Relaxed surfaces of Th2Rh2In (P4/mbm)

Miller indices refer to the conventional cell with roughly a = 7.7 Å, c = 3.8 Å. A slab's termination, or an adsorbate's site, needn't be the most stable one. Unless it was free, the lattice is the bulk crystal's, which may come from another functional.

A (201) slab with N added as an adsorbate (6 In, 1 N, 12 Rh and 12 Th atoms), relaxed in RPBE with the first 16 atoms held:
31
Lattice="7.8651 0 0 0 10.9555 0 0 0 22.563" pbc="T T F"
Rh 6.654 2.087 7
Th 5.159 4.407 6.993
Rh 5.143 7.564 7
Th 6.639 9.885 6.993
In 3.922 1.146 7.256
In 0.01 6.624 7.256
Th 1.311 3.392 7.781
Th 2.621 8.869 7.781
Rh 1.053 0.279 7.862
Rh 2.88 5.757 7.862
Rh 6.827 4.522 9.237
Rh 4.971 10 9.237
Th 6.451 1.534 9.686
Th 5.346 7.012 9.686
In 3.933 3.813 10.031
In 0 9.291 10.031
Th 2.52 0.605 10.416
Th 1.421 6.122 10.395
Rh 1.102 3.186 10.677
Rh 2.845 8.565 10.798
Rh 6.8 6.984 12.085
Rh 5.099 1.912 12.163
Th 6.537 4.232 12.276
Th 5.301 9.732 12.451
In 3.932 6.475 12.788
Rh 2.703 0.361 13.045
In 7.782 1.092 13.143
Th 2.657 3.23 13.078
Rh 1.277 5.461 13.122
Th 1.071 8.803 13.233
N 7.125 9.892 13.639

A (201) slab with N added as an adsorbate (6 In, 1 N, 12 Rh and 12 Th atoms), relaxed in RPBE with the first 16 atoms held:
31
Lattice="7.8651 0 0 0 10.9555 0 0 0 22.563" pbc="T T F"
Rh 6.654 2.087 7
Th 5.159 4.407 6.993
Rh 5.143 7.564 7
Th 6.639 9.885 6.993
In 3.922 1.146 7.256
In 0.01 6.624 7.256
Th 1.311 3.392 7.781
Th 2.621 8.869 7.781
Rh 1.053 0.279 7.862
Rh 2.88 5.757 7.862
Rh 6.827 4.522 9.237
Rh 4.971 10 9.237
Th 6.451 1.534 9.686
Th 5.346 7.012 9.686
In 3.933 3.813 10.031
In 0 9.291 10.031
Th 2.534 0.607 10.387
Th 1.421 6.095 10.403
Rh 1.126 3.1 10.767
Rh 2.847 8.643 10.751
Rh 5.044 1.511 12.132
Rh 6.67 7.41 12.252
Th 5.31 9.75 12.284
Th 6.547 4.272 12.414
In 0.043 1 12.755
In 3.931 6.56 12.786
Rh 1.228 5.867 13.085
Th 1.208 8.738 13.098
Rh 2.676 10.935 13.101
Th 2.759 3.285 13.23
N 4.873 3.363 13.458

A (201) slab (6 In, 12 Rh and 12 Th atoms), relaxed in RPBE with the first 16 atoms held:
30
Lattice="7.8651 0 0 0 10.9555 0 0 0 22.563" pbc="T T F"
Rh 6.654 2.087 7
Th 5.159 4.407 6.993
Rh 5.143 7.564 7
Th 6.639 9.885 6.993
In 3.922 1.146 7.256
In 0.01 6.624 7.256
Th 1.311 3.392 7.781
Th 2.621 8.869 7.781
Rh 1.053 0.279 7.862
Rh 2.88 5.757 7.862
Rh 6.827 4.522 9.237
Rh 4.971 10 9.237
Th 6.451 1.534 9.686
Th 5.346 7.012 9.686
In 3.933 3.813 10.031
In 0 9.291 10.031
Th 2.52 0.61 10.372
Th 1.407 6.084 10.373
Rh 1.037 3.102 10.828
Rh 2.891 8.58 10.824
Rh 4.997 1.869 12.202
Rh 6.797 7.345 12.2
Th 6.555 4.217 12.294
Th 5.237 9.696 12.289
In 7.856 0.976 12.793
In 3.936 6.454 12.787
Rh 2.727 0.068 13.052
Th 2.703 3.203 13.067
Rh 1.199 5.543 13.054
Th 1.225 8.68 13.065
